Relaxed structures: P42/mnm TaO2(101) on P63/mmc Nb2AlC(0001)

4 cells of TaO2(101) on 13 of Nb2AlC(0001), with [12-1] along [7-5-20]; the film is strained by −2.3% and −2.3% in the plane and +2.7% along its normal. The learned potential PET-MAD placed the film on the substrate, for up to three pairs of terminations. DFT then relaxed up to 6 Å on each side of the interface, with the rest of the substrate held and the rest of the film rigid, and the same atoms of each slab alone.

The interface (26 Al, 26 C, 52 Nb, 80 O and 40 Ta atoms), relaxed in r2SCAN+rVV10:
224
Lattice="-3.0966 10.7269 0 -7.7415 -8.0452 0 0 0 38.4" pbc="T T F"
Al -7.737 -6.26 6.55
Al -6.189 -3.578 6.55
Al -7.737 -0.896 6.55
Al -4.64 -0.896 6.55
Al -1.544 -0.896 6.55
Al -9.285 1.786 6.55
Al -6.189 1.786 6.55
Al -3.092 1.786 6.55
Al -7.737 4.467 6.55
Al -4.64 4.467 6.55
Al -1.544 4.467 6.55
Al -6.189 7.149 6.55
Al -3.092 7.149 6.55
Nb -7.743 -4.472 8.765
Nb -4.646 -4.472 8.765
Nb -9.291 -1.79 8.765
Nb -6.194 -1.79 8.765
Nb -3.098 -1.79 8.765
Nb -7.743 0.892 8.765
Nb -4.646 0.892 8.765
Nb -1.549 0.892 8.765
Nb -9.291 3.574 8.765
Nb -6.194 3.574 8.765
Nb -3.098 3.574 8.765
Nb -4.646 6.255 8.765
Nb -3.098 8.937 8.765
C -6.194 -5.363 10.001
C -7.742 -2.681 10.001
C -4.646 -2.682 10.001
C -9.291 0 10.001
C -6.194 0 10.001
C -3.097 0 10.001
C -0.001 0 10.001
C -7.742 2.682 10.001
C -4.646 2.682 10.001
C -1.549 2.682 10.001
C -6.194 5.364 10.001
C -3.097 5.364 10.001
C -4.646 8.045 10.001
Nb -7.741 -6.257 11.254
Nb -6.193 -3.576 11.254
Nb -7.741 -0.894 11.254
Nb -4.645 -0.894 11.254
Nb -1.548 -0.894 11.254
Nb -9.29 1.788 11.254
Nb -6.193 1.788 11.254
Nb -3.097 1.788 11.254
Nb -7.742 4.47 11.254
Nb -4.645 4.47 11.254
Nb -1.548 4.47 11.254
Nb -6.193 7.151 11.254
Nb -3.097 7.151 11.254
Al -7.741 -4.47 13.484
Al -4.645 -4.47 13.484
Al -9.29 -1.788 13.484
Al -6.193 -1.788 13.484
Al -3.097 -1.788 13.484
Al -7.741 0.894 13.484
Al -4.645 0.894 13.484
Al -1.548 0.894 13.484
Al -9.29 3.576 13.484
Al -6.193 3.576 13.484
Al -3.097 3.576 13.484
Al -4.645 6.257 13.484
Al -3.097 8.939 13.484
Nb -7.741 -6.256 15.725
Nb -7.752 -0.913 15.742
Nb -4.656 -0.906 15.725
Nb -1.545 -0.897 15.734
Nb -9.281 1.796 15.72
Nb -6.201 1.786 15.684
Nb -3.106 1.764 15.698
Nb -7.743 4.505 15.71
Nb -4.639 4.487 15.705
Nb -1.54 4.478 15.716
Nb -6.181 7.171 15.743
Nb -6.186 -3.586 15.753
Nb -3.107 7.17 15.751
C -6.21 -0.004 16.941
C -3.119 0.005 16.939
C -4.684 2.592 16.94
C -7.701 2.697 16.926
C -1.556 2.662 16.947
C -6.206 -5.361 16.995
C -7.746 -2.702 17.02
C -4.667 -2.706 17.009
C -9.304 0.006 16.989
C -10.813 2.7 16.955
C -6.167 5.446 16.956
C -3.11 5.359 16.968
C -4.623 8.046 17.069
Nb -3.131 3.483 18.087
Nb -6.152 3.658 18.09
Nb -7.786 -4.484 18.216
Nb -9.364 -1.791 18.217
Nb -3.121 -1.796 18.181
Nb -4.685 0.784 18.246
Nb -7.694 0.896 18.189
Nb -9.23 3.568 18.198
Nb -4.671 -4.488 18.334
Nb -6.216 -1.822 18.264
Nb -1.574 0.85 18.279
Nb -4.599 6.251 18.326
Nb -3.053 9.037 18.263
O -2.75 2.128 19.897
O -6.464 5.158 19.903
O -8.243 -4.169 20.295
O -6.577 -1.908 20.348
O -8.686 3.243 20.285
O -4.755 0.344 20.379
O -4.401 6.843 20.383
O -2.871 9.114 20.387
Ta -7.477 -7.756 20.646
Ta -2.869 0.066 20.641
Ta -6.805 3.212 20.618
Ta -2.43 4.032 20.584
Ta -6.317 7.248 20.641
Ta -6.344 -3.843 20.652
Ta -6.691 0.029 20.651
Ta -2.491 7.178 20.658
O -4.457 3.98 21.573
O -6.575 -5.619 21.717
O -2.69 -1.623 21.716
O -8.482 -0.114 21.713
O -4.816 -3.351 21.837
O -1.249 0.634 21.798
O -6.397 1.701 21.823
O -2.255 5.617 21.862
O -2.011 3.129 22.53
O -7.091 4.249 22.646
O -9.401 2.468 22.755
O -5.478 6.521 22.769
O -5.863 -0.8 22.924
O -3.623 0.958 22.909
O -3.241 8.205 22.906
O -7.481 -3.21 23.054
Ta -5.238 4.594 23.132
Ta -9.035 4.309 23.271
Ta -5.154 8.322 23.344
Ta -9.19 0.571 23.352
Ta -5.618 -2.544 23.604
Ta -5.369 1.1 23.554
Ta -1.74 1.523 23.628
Ta -1.526 4.767 23.574
O -5.375 -4.617 24.25
O -9.002 -1.222 24.269
O -1.553 -0.53 24.272
O -7.472 1.169 24.302
O -5.16 3.038 24.312
O -3.563 5.151 24.276
O -7.517 -6.225 24.351
O -3.694 -2.171 24.369
O -9.915 1.279 25.294
O -8.289 3.674 25.286
O -6.046 5.394 25.349
O -4.465 7.713 25.326
O -6.557 -2.198 25.377
O -5.076 0.233 25.358
O -2.706 1.866 25.365
O -8.876 -3.696 25.597
Ta -8.361 -1.897 26.022
Ta -4.684 -1.561 26.021
Ta -8.168 1.791 26.021
Ta -4.49 2.125 26.022
Ta -0.814 2.461 26.021
Ta -7.974 5.478 26.022
Ta -4.297 5.813 26.021
Ta -4.103 9.5 26.022
O -6.753 -5.019 26.819
O -4.383 -3.427 26.82
O -2.882 -0.997 26.819
O -7.866 -0.074 26.82
O -0.512 0.596 26.82
O -6.365 2.355 26.819
O -3.996 3.948 26.82
O -2.495 6.378 26.819
O -7.655 -2.535 27.779
O -5.343 -0.881 27.787
O -3.784 1.487 27.779
O -8.827 2.471 27.787
O -1.473 3.142 27.787
O -7.268 4.839 27.779
O -4.956 6.494 27.787
O -3.397 8.862 27.779
Ta -7.427 -4.235 28.713
Ta -7.056 -0.728 28.715
Ta -3.556 -0.212 28.713
Ta -10.54 2.624 28.715
Ta -7.04 3.14 28.713
Ta -3.185 3.295 28.715
Ta -6.669 6.647 28.715
Ta -3.169 7.163 28.713
O -7.267 -6.147 29.193
O -5.482 -3.99 29.197
O -3.396 -2.124 29.193
O -8.966 -0.638 29.197
O -1.611 0.032 29.197
O -6.88 1.228 29.193
O -5.095 3.384 29.197
O -3.009 5.25 29.193
O -8.209 -3.696 30.601
O -6.492 -1.466 30.618
O -4.339 0.327 30.601
O -9.976 1.886 30.618
O -2.621 2.557 30.618
O -7.822 3.679 30.601
O -6.105 5.909 30.618
O -3.951 7.701 30.601
Ta -6.703 -6.852 30.991
Ta -6.23 -3.436 30.985
Ta -2.832 -2.83 30.991
Ta -9.714 -0.084 30.985
Ta -6.316 0.522 30.991
Ta -2.36 0.586 30.985
Ta -5.843 3.938 30.985
Ta -2.445 4.545 30.991
O -6.187 -5.088 31.846
O -4.484 -2.855 31.844
O -2.316 -1.065 31.846
O -7.967 0.497 31.844
O -0.613 1.168 31.844
O -5.799 2.287 31.846
O -4.097 4.52 31.844
O -1.929 6.31 31.846

The strained slab of P42/mnm TaO2(101) alone (80 O and 40 Ta atoms), relaxed in r2SCAN+rVV10:
120
Lattice="-3.0966 10.7269 0 -7.7415 -8.0452 0 0 0 25.6" pbc="T T F"
O -5.223 -0.019 6.888
O -8.715 3.333 6.892
O -1.351 4.003 6.889
O -4.845 7.356 6.892
O -7.274 -1.847 7.426
O -3.403 2.175 7.426
O -6.887 5.524 7.429
O -3.017 9.547 7.429
Ta -7.615 -3.564 7.993
Ta -3.745 0.458 7.993
Ta -7.235 3.807 7.992
Ta -3.365 7.83 7.992
Ta -6.718 -0.031 8.125
Ta -10.212 3.32 8.129
Ta -2.847 3.992 8.125
Ta -6.343 7.343 8.13
O -7.023 -5.391 8.541
O -5.274 -3.27 8.496
O -3.153 -1.368 8.541
O -8.75 0.079 8.502
O -1.401 0.752 8.497
O -6.635 1.984 8.541
O -4.879 4.102 8.501
O -2.764 6.007 8.541
O -6.004 -0.928 9.823
O -9.488 2.422 9.825
O -2.133 3.095 9.823
O -5.615 6.445 9.824
O -7.532 -3.139 9.958
O -3.662 0.884 9.959
O -7.148 4.232 9.96
O -3.277 8.254 9.96
Ta -5.642 1.035 10.228
Ta -9.129 4.386 10.229
Ta -1.771 5.057 10.228
Ta -5.258 8.409 10.228
Ta -5.619 -2.77 10.319
Ta -9.109 0.58 10.316
Ta -1.749 1.253 10.319
Ta -5.238 4.602 10.315
O -7.783 -6.085 11.248
O -5.414 -4.505 11.249
O -3.912 -2.061 11.248
O -1.543 -0.482 11.249
O -7.399 1.278 11.247
O -3.528 5.3 11.248
O -8.901 -1.154 11.251
O -5.031 2.869 11.251
O -8.801 -3.65 12.291
O -6.405 -2.054 12.309
O -4.93 0.373 12.29
O -9.888 1.297 12.313
O -2.534 1.969 12.309
O -8.412 3.724 12.29
O -6.017 5.32 12.313
O -4.541 7.747 12.29
Ta -8.33 -1.873 13
Ta -4.654 -1.537 12.999
Ta -8.137 1.815 12.999
Ta -4.459 2.15 13
Ta -0.783 2.486 12.999
Ta -7.943 5.502 13
Ta -4.266 5.838 12.999
Ta -4.072 9.525 13
O -6.721 -4.995 13.797
O -4.352 -3.402 13.798
O -2.851 -0.972 13.797
O -7.835 -0.05 13.798
O -0.481 0.621 13.798
O -6.334 2.38 13.797
O -3.965 3.973 13.798
O -2.464 6.402 13.797
O -7.624 -2.511 14.757
O -5.312 -0.856 14.765
O -3.753 1.512 14.757
O -8.796 2.496 14.765
O -1.442 3.166 14.765
O -7.237 4.864 14.757
O -4.925 6.518 14.765
O -3.366 8.887 14.757
Ta -7.396 -4.21 15.691
Ta -7.025 -0.703 15.693
Ta -3.525 -0.188 15.691
Ta -10.509 2.649 15.693
Ta -7.009 3.165 15.691
Ta -3.154 3.319 15.693
Ta -6.638 6.671 15.693
Ta -3.138 7.187 15.691
O -7.236 -6.122 16.171
O -5.451 -3.966 16.175
O -3.365 -2.1 16.171
O -8.935 -0.614 16.175
O -1.58 0.057 16.175
O -6.848 1.252 16.171
O -5.064 3.409 16.175
O -2.978 5.275 16.171
O -8.178 -3.671 17.579
O -6.461 -1.441 17.596
O -4.308 0.351 17.579
O -9.945 1.911 17.596
O -2.59 2.581 17.596
O -7.791 3.703 17.579
O -6.074 5.934 17.596
O -3.921 7.726 17.579
Ta -6.672 -6.828 17.969
Ta -6.199 -3.412 17.963
Ta -2.801 -2.805 17.969
Ta -9.683 -0.06 17.963
Ta -6.285 0.547 17.969
Ta -2.329 0.611 17.963
Ta -5.812 3.963 17.963
Ta -2.414 4.569 17.969
O -6.156 -5.063 18.824
O -4.453 -2.83 18.823
O -2.285 -1.041 18.824
O -7.936 0.522 18.823
O -0.582 1.192 18.823
O -5.769 2.312 18.824
O -4.066 4.544 18.823
O -1.898 6.334 18.824
